Relaxed surfaces of CaPtSi (P213)

Miller indices refer to the conventional cell with roughly a = 6.3 Å. A slab's termination, or an adsorbate's site, needn't be the most stable one. Unless it was free, the lattice is the bulk crystal's, which may come from another functional.

A (110) slab with CO added as an adsorbate (1 C, 8 Ca, 1 O, 8 Pt and 8 Si atoms), relaxed in RPBE with the first 13 atoms held:
26
Lattice="6.4327 0 0 0 9.0972 0 0 0 24.1461" pbc="T T F"
Ca 5.494 7.113 6.709
Si 2.252 6.135 7.201
Ca 4.14 3.354 7.581
Pt 5.956 0.805 7.762
Si 1.1 2.502 8.077
Pt 0.573 4.764 8.066
Si 4.096 9.086 8.843
Pt 3.701 6.773 8.948
Pt 2.624 1.613 9.635
Si 5.4 5.297 9.712
Ca 0.895 8.007 9.679
Ca 5.58 2.254 10.848
Ca 2.364 4.569 10.798
Si 2.166 1.493 11.925
Pt 5.871 5.23 12
Ca 4.097 7.875 12.034
Pt 0.515 9.063 12.66
Si 1.047 6.76 12.794
Si 4.223 4.399 13.448
Pt 3.776 2.112 13.53
Ca 0.852 3.488 14.068
Si 5.528 0.804 14.344
Pt 2.704 6.008 14.309
Ca 2.163 9.045 15.049
C 2.784 6.612 16.096
O 2.722 7.332 17.049

A (110) slab with CO added as an adsorbate (1 C, 8 Ca, 1 O, 8 Pt and 8 Si atoms), relaxed in RPBE with the first 13 atoms held:
26
Lattice="6.4327 0 0 0 9.0972 0 0 0 24.1461" pbc="T T F"
Ca 5.494 7.113 6.709
Si 2.252 6.135 7.201
Ca 4.14 3.354 7.581
Pt 5.956 0.805 7.762
Si 1.1 2.502 8.077
Pt 0.573 4.764 8.066
Si 4.096 9.086 8.843
Pt 3.701 6.773 8.948
Pt 2.624 1.613 9.635
Si 5.4 5.297 9.712
Ca 0.895 8.007 9.679
Ca 5.58 2.254 10.848
Ca 2.364 4.569 10.798
Si 2.168 1.493 11.926
Pt 5.858 5.234 12.003
Ca 4.102 7.873 12.008
Pt 0.516 9.055 12.655
Si 1.044 6.741 12.829
Pt 3.777 2.125 13.527
Si 4.216 4.415 13.459
Ca 0.858 3.501 14.065
Si 5.508 0.779 14.334
Pt 2.728 6.026 14.365
Ca 2.195 8.984 14.972
C 3.093 6.164 16.225
O 3.261 6.192 17.387

A (110) slab (8 Ca, 8 Pt and 8 Si atoms), relaxed in RPBE with the first 13 atoms held:
24
Lattice="6.4327 0 0 0 9.0972 0 0 0 24.1461" pbc="T T F"
Ca 5.494 7.113 6.709
Si 2.252 6.135 7.201
Ca 4.14 3.354 7.581
Pt 5.956 0.805 7.762
Si 1.1 2.502 8.077
Pt 0.573 4.764 8.066
Si 4.096 9.086 8.843
Pt 3.701 6.773 8.948
Pt 2.624 1.613 9.635
Si 5.4 5.297 9.712
Ca 0.895 8.007 9.679
Ca 5.58 2.254 10.848
Ca 2.364 4.569 10.798
Si 2.181 1.53 11.934
Pt 5.844 5.218 12.008
Ca 4.105 7.92 11.972
Pt 0.483 0.055 12.697
Si 0.878 6.84 12.808
Pt 3.785 2.083 13.571
Si 4.308 4.345 13.569
Pt 2.732 6.039 13.908
Ca 0.91 3.472 14.064
Si 5.466 0.713 14.439
Ca 2.277 8.835 14.939
